Relaxed point defects in Ag3Cd2In3Se8 (P-4)

Each is one defect in a periodic cell, named by the atoms that it adds and removes. Nearby atoms may have rearranged, and its site needn't be the most stable one. Unless it was free, the lattice is the bulk crystal's, which may come from another functional.

One Se vacancy (Ag12Cd8In12Se31), relaxed in r2SCAN+rVV10:
63
Lattice="-12.2308 0 0 0 -12.2308 0 18.3462 18.3462 11.8897" pbc="T T T"
In -2.975 -9.238 0.047
Ag -6.095 -6.174 0.04
In -9.209 -3.03 0.04
In -2.983 -2.985 0.008
Ag -6.2 -0.045 0.083
In -9.555 -9.379 0.197
Ag 0.688 0.594 0.498
Se -1.41 -1.343 1.343
Se -7.828 -7.735 1.374
Se 1.496 -4.612 1.45
Se -4.486 -4.584 1.469
Se -4.558 1.506 1.487
Se -1.419 -7.799 1.574
Se -7.852 -1.437 1.583
Ag 0.662 2.508 2.496
In 2.626 0.197 2.738
In -2.988 -6.179 2.925
In 3.011 -6.157 2.899
Ag -6.118 -3.016 2.923
Ag -0.103 -3.035 2.892
In -2.964 0.027 2.922
Ag -6.226 3.041 2.906
Se 4.39 1.46 4.302
Se -1.351 1.58 4.277
Se 1.466 4.471 4.277
Se -1.526 -4.637 4.433
Se 4.526 -4.624 4.369
Se -4.527 -1.453 4.398
Se 1.446 -1.481 4.395
Se -4.589 4.57 4.359
Cd 2.989 -3.059 5.897
Cd 6.026 0.03 5.851
Cd -2.991 3.037 5.85
Cd 3.036 3.062 5.927
Cd 0.03 6.035 5.925
Cd 6.108 6.104 5.88
Cd 9.172 9.17 5.945
Cd -0.056 -0.003 5.982
Se 7.574 1.591 7.408
Se 7.609 7.628 7.437
Se 4.587 10.663 7.432
Se 1.487 1.543 7.492
Se 4.573 4.615 7.454
Se 10.708 4.553 7.481
Se 1.476 7.634 7.51
Se 10.684 10.689 7.533
In 6.101 9.152 8.919
In 6.118 3.147 8.955
In 12.233 3.064 8.988
Ag 9.136 6.073 8.98
In 12.14 9.118 9.038
Ag 3.04 12.2 8.952
Ag 9.105 12.312 8.958
Ag 3.135 6.213 9.057
Se 7.619 10.636 10.418
Se 4.596 13.811 10.392
Se 13.746 4.603 10.458
Se 13.793 10.587 10.458
Se 10.697 13.798 10.482
Se 7.549 4.665 10.574
Se 4.833 7.586 10.602
Se 10.565 7.662 10.552
Ag 18.256 12.166 11.867
